Relaxed surfaces of Sc4MgMn (F-43m)

Miller indices refer to the conventional cell with roughly a = 12.8 Å. A slab's termination, or an adsorbate's site, needn't be the most stable one. Unless it was free, the lattice is the bulk crystal's, which may come from another functional.

A (111) slab (8 Mg, 8 Mn and 32 Sc atoms, net moment 5.6 μB), relaxed in r2SCAN with the first 17 atoms held:
48
Lattice="9.1991 0 0 -4.5996 7.9667 0 0 0 28.1664" pbc="T T F"
Sc 0 2.107 12.216
Sc -2.775 6.913 12.216
Sc 2.775 6.913 12.216
Sc 0 5.311 12.352
Sc 4.6 0.707 13.205
Sc 2.912 3.63 13.205
Sc 6.287 3.63 13.205
Mg 0 3.552 14.961
Mg -1.524 6.191 14.961
Mg 1.524 6.191 14.961
Sc 1.825 1.053 15.195
Sc 7.375 1.053 15.195
Mn 4.6 2.656 15.186
Sc 4.6 5.86 15.195
Sc 4.6 0.391 16.66
Sc 2.638 3.788 16.66
Sc 6.561 3.788 16.66
Mn 0 5.311 7.231
Mg 1.529 0.883 7.31
Mg 7.67 0.883 7.31
Mg 4.6 6.201 7.31
Sc 4.6 0.684 7.925
Sc 2.893 3.641 7.925
Sc 6.307 3.641 7.925
Sc 0 3.113 9.13
Sc -1.904 6.41 9.13
Sc 1.904 6.41 9.13
Mg 0 0 9.883
Sc 2.892 1.67 10.455
Sc 6.307 1.67 10.455
Sc 4.6 4.627 10.455
Mn -1.887 4.222 10.732
Mn 1.887 4.222 10.732
Mn 0 7.49 10.732
Mg 0 5.311 17.511
Sc 0 1.943 17.972
Sc -2.917 6.995 17.972
Sc 2.917 6.995 17.972
Mn 2.91 1.68 18.414
Mn 6.289 1.68 18.414
Mn 4.6 4.607 18.414
Sc -1.894 4.218 19.707
Sc 1.894 4.218 19.707
Sc 0 7.498 19.707
Sc 4.6 2.656 20.371
Sc 1.659 0.958 20.581
Sc 7.54 0.958 20.581
Sc 4.6 6.051 20.581

A (111) slab (8 Mg, 8 Mn and 32 Sc atoms, net moment 5.3 μB), relaxed in r2SCAN with the first 20 atoms held:
48
Lattice="9.1991 0 0 -4.5996 7.9667 0 0 0 28.4569" pbc="T T F"
Sc 0 3.363 11.506
Sc -1.687 6.285 11.506
Sc 1.687 6.285 11.506
Mg 1.524 0.88 13.262
Mg 7.675 0.88 13.262
Mg 4.6 6.207 13.262
Sc 4.6 0.549 13.496
Sc 2.775 3.709 13.496
Sc 6.424 3.709 13.496
Mn 0 5.311 13.487
Sc 0 3.047 14.961
Sc -1.961 6.443 14.961
Sc 1.961 6.443 14.961
Mg 0 0 15.75
Sc 2.912 1.681 16.262
Sc 6.287 1.681 16.262
Sc 4.6 4.604 16.262
Mn -1.857 4.239 16.52
Mn 1.857 4.239 16.52
Mn 0 7.456 16.52
Sc 1.634 0.943 7.462
Sc 7.566 0.943 7.462
Sc 4.6 6.08 7.462
Mg 4.6 2.656 8.017
Sc -1.707 4.325 8.799
Sc 1.707 4.325 8.799
Sc 0 7.282 8.799
Mn 0 2.161 9.17
Mn -2.728 6.886 9.17
Mn 2.728 6.886 9.17
Sc 2.766 1.597 10.381
Sc 6.433 1.597 10.381
Sc 4.6 4.772 10.381
Sc 0 0 10.688
Sc 0 2.107 17.998
Sc -2.775 6.913 17.998
Sc 2.775 6.913 17.998
Sc 0 5.311 18.233
Sc 4.6 0.712 18.983
Sc 2.916 3.627 18.983
Sc 6.283 3.627 18.983
Sc 1.704 0.984 20.511
Sc 7.496 0.984 20.511
Sc 4.6 6 20.511
Mg 0 3.558 20.844
Mg -1.518 6.188 20.844
Mg 1.518 6.188 20.844
Mn 4.6 2.656 21.093

A (100) slab (8 Mg, 8 Mn and 32 Sc atoms, net moment 7 μB), relaxed in r2SCAN with the first 19 atoms held:
48
Lattice="9.1991 0 0 0 9.1991 0 0 0 27.1213" pbc="T T F"
Sc 2.775 2.775 11.78
Sc 6.424 2.775 11.78
Sc 2.775 6.424 11.78
Sc 6.424 6.424 11.78
Sc 4.6 0 12.646
Mn 1.857 0 13.093
Mn 7.342 0 13.093
Sc 0 1.961 13.167
Sc 0 7.238 13.167
Mg 1.524 4.6 13.955
Mg 7.675 4.6 13.955
Sc 4.6 4.6 14.36
Sc 2.912 1.687 15.032
Sc 6.287 1.687 15.032
Sc 2.912 7.512 15.032
Sc 6.287 7.512 15.032
Sc 0 0 15.704
Mg 0 3.076 16.11
Mg 0 6.123 16.11
Mg 3.044 0 7.347
Mg 6.156 0 7.347
Sc 0 0 8.17
Sc 1.677 2.868 8.705
Sc 7.523 2.868 8.705
Sc 1.677 6.331 8.705
Sc 7.523 6.331 8.705
Mg 4.6 1.588 9.437
Mg 4.6 7.612 9.437
Sc 4.6 4.6 9.651
Sc 2.076 0 10.379
Sc 7.123 0 10.379
Mn 0 1.775 10.48
Mn 0 7.424 10.48
Sc 0 4.6 10.944
Sc 2.603 4.6 16.761
Sc 6.596 4.6 16.761
Sc 4.6 0 17.426
Mn 4.6 2.792 17.384
Mn 4.6 6.407 17.384
Sc 1.917 1.795 18.184
Sc 7.282 1.795 18.184
Sc 1.917 7.404 18.184
Sc 7.282 7.404 18.184
Sc 0 4.6 18.969
Mn 3.22 4.6 19.318
Mn 5.979 4.6 19.318
Sc 4.6 2.051 19.934
Sc 4.6 7.148 19.934

A (311) slab (12 Mg, 12 Mn and 48 Sc atoms, net moment 10.2 μB), relaxed in r2SCAN with the first 27 atoms held:
72
Lattice="9.1991 0 0 -4.5996 15.255 0 0 0 26.5357" pbc="T T F"
Sc 0 1.183 11.241
Sc -1.687 12.342 11.373
Sc 1.687 12.342 11.373
Sc -1.961 8.912 11.818
Sc 1.961 8.912 11.818
Mg 4.6 10.627 11.755
Sc 2.775 5.811 11.889
Sc 6.424 5.811 11.889
Mn 0 10.561 12.677
Sc 4.6 13.582 12.7
Sc 2.912 0.139 12.811
Sc 6.287 0.139 12.811
Mg 1.524 3.233 13.079
Mg 7.675 3.233 13.079
Sc 4.6 3.06 13.445
Sc 0 5.956 13.491
Sc 4.6 7.952 13.856
Mn -1.857 7.761 14.261
Mn 1.857 7.761 14.261
Sc -2.775 10.831 14.256
Sc 2.775 10.831 14.256
Sc 0 12.851 14.25
Mg 0 0.936 14.378
Mn 4.6 0.267 15.015
Sc 0 9.503 15.163
Sc 2.912 5.408 15.295
Sc 6.287 5.408 15.295
Mg 4.6 2.148 7.748
Sc 1.713 3.988 7.804
Sc 7.487 3.988 7.804
Sc 1.673 0.641 8.004
Sc 7.526 0.641 8.004
Sc -1.594 12.892 8.334
Sc 1.594 12.892 8.334
Mn 0 2.404 8.934
Mg 3.073 10.18 9.027
Mg 6.126 10.18 9.027
Sc 4.6 5.036 9.097
Sc -1.739 7.032 9.091
Sc 1.739 7.032 9.091
Sc 4.6 13.02 9.443
Sc 0 10.058 9.678
Sc 0 14.964 10.001
Sc 2.796 2.532 10.349
Sc 6.404 2.532 10.349
Mg 4.6 7.883 10.331
Mn -2.691 14.688 10.351
Mn 2.691 14.688 10.351
Sc 0 4.537 10.456
Mn 0 7.245 11.107
Sc -2.782 13.962 15.545
Sc 2.782 13.962 15.545
Mg 0 3.702 15.687
Sc 2.661 1.857 15.959
Sc 6.538 1.857 15.959
Sc 0 6.647 16.502
Sc 2.906 8.566 16.637
Sc 6.293 8.566 16.637
Mn 4.6 3.75 16.756
Sc 4.6 11.599 16.927
Mg -1.609 11.51 17.265
Mg 1.609 11.51 17.265
Sc 0 14.113 17.31
Sc 0 1.287 17.498
Sc 1.969 3.98 18.029
Sc 7.23 3.98 18.029
Sc 4.6 6.148 17.977
Mn -2.388 15.006 18.149
Mn 2.388 15.006 18.149
Mg 0 9.093 18.38
Sc 4.6 1.706 18.461
Mn 4.6 9.247 18.792

A (110) slab (12 Mg, 12 Mn and 48 Sc atoms, net moment 7.5 μB), relaxed in r2SCAN with the first 24 atoms held:
72
Lattice="9.1991 0 0 0 13.0095 0 0 0 27.175" pbc="T T F"
Mg 4.6 2.175 12.05
Sc 2.912 9.757 12.213
Sc 6.287 9.757 12.213
Mn 0 1.313 12.383
Sc 1.825 6.505 12.35
Sc 7.375 6.505 12.35
Sc 0 11.623 12.487
Sc 4.6 5.118 13.164
Sc 2.775 0 13.301
Sc 6.424 0 13.301
Mn 4.6 7.818 13.268
Sc 1.687 3.252 13.438
Sc 7.512 3.252 13.438
Mg 0 8.68 13.602
Sc 0 0.866 15.125
Sc 4.6 2.58 15.125
Mn 2.742 5.191 15.125
Mn 6.457 5.191 15.125
Sc 0 5.639 15.125
Sc 2.638 7.891 15.125
Sc 6.561 7.891 15.125
Sc 4.6 10.429 15.125
Mg 1.524 10.835 15.125
Mg 7.675 10.835 15.125
Mg 0 8.807 7.41
Mn 4.6 7.843 7.733
Sc 1.672 3.404 7.844
Sc 7.527 3.404 7.844
Sc 4.6 5.117 7.963
Sc 2.73 12.891 7.965
Sc 6.469 12.891 7.965
Mn 0 1.414 8.555
Mg 4.6 2.193 8.821
Sc 0 11.613 8.816
Sc 1.773 6.583 8.916
Sc 7.426 6.583 8.916
Sc 2.871 9.778 9.01
Sc 6.328 9.778 9.01
Sc 1.924 1.453 10.487
Sc 7.275 1.453 10.487
Sc 0 4.022 10.536
Mg 3.093 4.344 10.524
Mg 6.106 4.344 10.524
Sc 4.6 7.344 10.473
Sc 0 8.961 10.545
Sc 4.6 12.201 10.511
Mn 1.936 11.759 10.577
Mn 7.264 11.759 10.577
Mg 0 8.699 16.629
Sc 1.742 3.197 16.786
Sc 7.457 3.197 16.786
Sc 2.837 0.005 16.876
Sc 6.362 0.005 16.876
Mn 4.6 7.715 16.976
Sc 4.6 5.017 17.237
Mn 0 1.386 17.787
Sc 1.854 6.473 17.806
Sc 7.345 6.473 17.806
Sc 2.898 9.729 17.885
Sc 6.301 9.729 17.885
Sc 0 11.7 17.902
Mg 4.6 2.046 18.401
Sc 0 3.86 19.299
Sc 4.6 7.491 19.545
Sc 4.6 12.006 19.512
Sc 0 8.816 19.58
Sc 1.807 1.116 19.68
Sc 7.392 1.116 19.68
Mg 3.038 4.277 19.859
Mg 6.161 4.277 19.859
Mn 1.718 11.171 20.056
Mn 7.481 11.171 20.056
